Trigonal BaYPt2P2 from first principles

This crystal was derived from BaLaPt2P2 (P-3m1; itself a constructed crystal) by replacing La by Y.

How was it computed?
Our DFT code relaxed the cell in r2SCAN, with our DFT code's soft PAW datasets, plane waves to 500 eV, Gaussian smearing of 0.1 eV. A copy was also relaxed with PBEsol (our DFT code).

Computing times, on virtual CPUs of a shared Intel Xeon server
Method | k-points | One run
r2SCAN (our DFT code) | 10×10×4 | 1.8 min on 1 CPU
PBEsol (our DFT code) | 10×10×4 | 71 s on 1 CPU
r2SCAN+rVV10 (VASP) | 10×10×4 | not given
mBEEF (VASP) | 10×10×4 | not given
HSE06 (our DFT code) | 8×8×3 | 1.9 min on 2 CPUs
HSE03+SOC (our DFT code) | 8×8×3 | 2.8 min on 8 CPUs
One run is the wall time to compute the 6-atom cell from scratch, at fixed geometry with those k-points, plus any analysis of its bands, orbitals and charges, which differs between methods.

The formation energy's elemental references include orthorhombic P. The plasma energy is the unscreened one, from the bands' slopes on the Fermi surface, which was sampled on a fine grid of its own, and not on the k-mesh. It is not the plasmon's energy, which is shifted by transitions between bands. Among metals that have been measured, Drude fits to optical data mostly come within 10% of such values for simple and noble metals. They are up to about 40% lower for transition metals and their compounds, and lower still for strongly correlated ones. The mean over directions is a root mean square, and can be far from the value in any one direction: here the values in the basal plane and along c differ by a factor of up to 7.8. In so anisotropic a metal, the value for the direction that conducts least is rough, and can be off twofold or more. Spin-orbit coupling can matter with Pt: in tests on metals with 5d elements, it lowered the plasma energy by 5% typically and 17% at most. The resistivity is only the part that phonons cause in a perfect, ordered crystal, by the Boltzmann equation with harmonic phonons and no thermal expansion. In tests, half of 74 compounds measured 1.1 to 2 times r2SCAN's value, or 1.2 to 2.1 times PBEsol's, in part from their defects. A quarter measured more, carbides often several times as much, and a few about a third less than was computed. Spin-orbit coupling is left out, and can matter with Pt: in tests with Ta, W, Re, Ir and Pt, leaving it out put the resistivity 4 to 36% low. The mean over directions is the inverse of the mean conductivity, and is near a polycrystal's value.

Where are the atoms?
The crystal is trigonal, P-3m1 (No. 164), with a = 4.148 Å, c = 8.682 Å. Its sites are P 2d (2/3, 1/3, 0.277); Ba 1a (0, 0, 0); Y 1b (0, 0, 1/2); Pt 2d (1/3, 2/3, 0.282).

What is known of its stability?
At 0 K, r2SCAN finds no imaginary vibration in a supercell of 192 atoms.

What does the calculation predict?
Method | Formation energy (eV/atom) | Volume per atom (Å³) | Resistivity from phonons at 300 K (mean over directions), in μΩ cm | Drude plasma energy (mean over directions), in eV
r2SCAN | −1.379 | 21.56 | 22.0 | 3.88
PBEsol | −1.259 | 20.94 | 22.1 | 3.87

It has no band gap in r2SCAN. It has none in HSE06 or HSE03+SOC either.